Relaxed surfaces of AlAs2K6 (Ibam)

Miller indices refer to the conventional cell with roughly a = 12.6 Å, b = 19.9 Å, c = 6.7 Å. A slab's termination, or an adsorbate's site, needn't be the most stable one. Unless it was free, the lattice is the bulk crystal's, which may come from another functional.

A (010) slab (4 Al, 8 As and 24 K atoms, net moment 2.2 μB), relaxed in r2SCAN:
36
Lattice="6.6064 0 0 0 12.806 0 0 0 35.2295" pbc="T T F"
K 0 1.522 7.776
K 3.303 11.284 7.776
K 3.303 2.097 10.457
K 0 10.709 10.457
As 0 1.358 11.04
K 0 4.697 11.004
K 3.303 8.109 11.004
As 3.303 11.448 11.04
Al 1.652 0 12.398
Al 4.955 0 12.398
As 3.303 1.345 13.75
As 0 11.461 13.75
K 3.303 4.662 14.325
K 0 8.144 14.325
K 0 2.033 14.422
K 3.303 10.773 14.422
K 3.303 1.412 17.087
K 0 11.394 17.087
K 0 4.991 18.142
K 3.303 7.815 18.142
K 3.303 4.37 20.808
K 0 8.436 20.808
K 0 1.741 20.904
K 3.303 11.065 20.904
As 0 5.058 21.479
As 3.303 7.748 21.479
Al 1.652 6.403 22.831
Al 4.955 6.403 22.831
K 3.303 1.706 24.226
As 3.303 5.045 24.189
As 0 7.761 24.189
K 0 11.1 24.226
K 0 4.306 24.772
K 3.303 8.5 24.772
K 3.303 4.881 27.453
K 0 7.925 27.453

A (130) slab (4 Al, 8 As and 24 K atoms, net moment 1.4 μB), relaxed in r2SCAN:
36
Lattice="6.6064 0 0 3.3032 21.8249 0 0 0 31.1708" pbc="T T F"
K 3.303 19.874 7.9
K 6.606 17.136 9.153
K 6.606 2.252 9.718
K 6.606 21.381 10.102
As 3.303 21.029 10.993
K 3.303 17.687 11.839
As 6.606 18.58 12.132
K 3.303 3.536 12.383
Al 4.961 20.39 12.79
Al 8.252 20.39 12.79
K 6.606 15.454 13.275
As 3.303 0.353 13.431
K 3.303 8.435 13.513
K 6.606 1.238 13.826
As 3.303 19.755 14.603
K 6.606 5.758 14.833
K 3.303 12.608 14.911
K 6.606 19.331 15.444
K 6.606 10.178 15.727
K 3.303 1.927 16.338
K 3.303 16.902 16.26
As 3.303 9.755 16.568
K 3.303 6.447 17.344
As 6.606 7.332 17.739
K 3.303 21.075 17.658
K 6.606 14.056 17.895
Al 1.646 9.12 18.381
Al 4.961 9.12 18.381
K 6.606 4.149 18.788
As 6.606 10.93 19.039
K 3.303 11.823 19.332
As 3.303 8.481 20.178
K 6.606 8.129 21.069
K 3.303 5.433 21.453
K 6.606 12.374 22.017
K 3.303 9.636 23.271
